Relaxed structures from a DFT study of Cl on O's site in amorphous In-Ga oxide (In:Ga = 1:2)

They can include metastable forms and reference structures, such as a clean host or a free molecule. Learned potentials proposed many of the starting structures, and made any amorphous part.

A periodic cell (ClGa48In24O107, charge -1), relaxed in HSE06:
180
Lattice="13.0655 0 0 0 13.0655 0 0 0 13.0655" pbc="T T T"
O 4.358 7.773 0.096
In 5.425 9.625 0.058
Ga 1.921 10.095 0.085
O 7.426 8.951 0.295
O 3.645 10.811 0.286
O 7.543 4.086 0.497
O 12.207 8.138 0.458
Ga 7.559 2.254 0.638
O 4.118 2.913 0.598
O 1.226 0.718 0.785
O 9.354 1.942 0.944
O 11.712 5.32 1.005
O 2.907 5.713 1.027
Ga 0.587 5.159 1.174
Ga 12.842 12.279 1.218
O 6.649 6.566 1.331
O 1.876 8.612 1.257
O 11.225 11.051 1.318
O 7.874 12.153 1.438
In 3.143 12.905 1.387
Ga 3.257 3.998 1.716
Ga 3.271 7.447 1.697
O 1.517 11.362 1.73
O 11.787 2.505 1.766
O 1.431 3.674 1.823
Ga 7.549 5.144 2.008
Ga 7.354 8.476 2.105
Ga 9.505 11.318 2.092
O 6.627 1.738 2.201
Ga 12.878 8.034 2.183
O 5.735 9.429 2.166
Ga 10.441 1.487 2.438
O 0.654 6.437 2.549
O 4.975 12.307 2.469
In 0.632 1.936 2.586
O 8.939 9.651 2.555
Ga 10.922 5.672 2.687
Ga 6.702 12.976 2.667
O 9.21 5.145 2.789
O 12.734 0.021 2.918
O 11.136 7.503 2.932
O 10.027 12.823 3
O 2.608 0.935 3.152
O 4.101 7.037 3.205
Ga 4.882 10.594 3.238
O 4.122 3.662 3.347
Ga 1.628 10.46 3.33
O 0.149 9.35 3.389
Ga 5.831 2.889 3.467
O 7.986 7.507 3.521
O 6.862 4.384 3.564
Ga 9.669 8.343 3.833
O 11.844 4.767 3.978
O 3.269 10.096 3.967
O 10.118 2.079 4.188
O 7.567 12.664 4.221
O 12.826 2.079 4.596
In 0.562 5.833 4.574
In 8.285 5.639 4.737
Ga 13.034 0.169 4.76
O 1.638 4.126 4.758
O 5.477 1.703 4.851
O 10.321 9.709 4.946
O 5.613 10.837 4.869
O 0.91 11.379 4.852
In 9.493 0.263 4.979
In 3.42 0.79 5.029
Ga 11.179 3.388 5.02
Ga 3.918 7.014 4.97
In 12.227 10.244 5.029
Ga 3.411 4.045 5.054
O 9.717 7.063 5.343
O 2.102 7.169 5.308
Ga 7.141 11.469 5.618
O 9.519 4.239 5.766
O 4.414 5.367 5.826
O 11.64 12.433 5.774
O 1.388 0.579 5.952
O 4.876 8.207 5.985
O 7.554 9.575 6.064
O 3.199 2.594 6.223
O 6.976 6.297 6.245
In 4.201 10.146 6.234
O 12.616 6.478 6.256
O 8.939 11.85 6.314
In 0.95 2.716 6.367
O 3.69 12.264 6.356
O 8.34 1.544 6.51
Ga 6.381 1.645 6.487
Ga 6.622 8.069 6.576
O 12.045 3.505 6.714
Ga 10.825 6.806 6.725
O 12.991 9.363 6.741
O 6.782 3.526 6.924
In 9.392 9.827 6.862
In 1.658 11.706 6.899
O 6.566 12.762 6.912
Ga 8.65 3.321 7.047
In 1.454 7.915 7.094
Ga 5.815 5.117 7.191
O 1.461 4.664 7.519
O 2.516 9.772 7.556
Ga 11.625 12.37 7.71
O 5.076 1.414 7.844
O 10.503 8.296 7.78
Ga 12.824 5.306 7.886
O 5.199 10.681 8.006
Ga 5.039 12.55 8.02
O 10.98 5.62 8.122
In 8.483 13.034 8.067
O 10.551 0.67 8.199
Ga 3.614 2.498 8.174
O 10.763 10.769 8.177
O 0.387 1.865 8.337
Ga 11.975 9.332 8.262
O 0.176 11.806 8.301
O 4.286 4.297 8.406
O 3.086 7.228 8.422
O 6.87 8.273 8.392
In 11.542 2.547 8.582
Ga 2.735 5.423 8.617
O 9.556 3.279 8.676
O 0.314 7.023 8.655
O 6.412 5.666 8.904
O 8.205 11.193 8.992
Cl 2.891 12.477 9.101
O 7.701 1.242 9.534
In 6.516 10.067 9.517
Ga 1.754 1.587 9.552
Ga 7.522 7.061 9.614
O 12.439 4.291 9.656
In 3.096 9.002 9.683
O 12.781 9.371 9.896
O 5.527 12.595 9.941
Ga 10.796 5.514 9.978
O 9.074 6.204 10.054
Ga 8.814 2.541 10.203
In 5.616 4.342 10.255
O 2.179 5.011 10.305
In 9.668 10.613 10.344
Ga 0.241 7.64 10.38
O 8.16 8.963 10.503
In 0.346 11.385 10.484
Ga 6.227 1.08 10.621
O 11.352 11.865 10.557
O 0.796 0.358 10.706
O 4.943 2.404 10.726
O 4.819 9.599 10.685
O 7.536 3.642 10.893
O 11.819 6.77 11.022
O 10.218 1.793 11.145
Ga 0.695 4.113 11.073
O 1.918 7.849 11.097
O 2.253 10.543 11.086
O 2.025 2.507 11.302
In 4.15 11.679 11.367
O 7.003 6.784 11.507
Ga 10.639 0.061 11.676
O 10.372 4.538 11.653
O 4.702 5.362 11.813
In 8.441 5.248 11.92
O 9.101 12.113 11.85
In 2.765 6.162 11.983
O 10.248 9.42 11.978
Ga 3.683 2.161 12.1
O 12.769 2.894 12.072
Ga 8.661 8.355 12.176
O 6.17 11.298 12.169
Ga 0.52 1.275 12.258
O 6.987 1.046 12.386
O 0.805 5.427 12.444
O 3.759 0.355 12.486
O 0.161 10.748 12.683
Ga 7.53 12.329 12.71
Ga 5.72 6.538 12.818
Ga 11.279 6.635 12.783
In 10.935 2.991 12.946
O 11.939 0.332 12.951
O 9.46 6.865 12.954
Ga 11.627 9.845 13.052
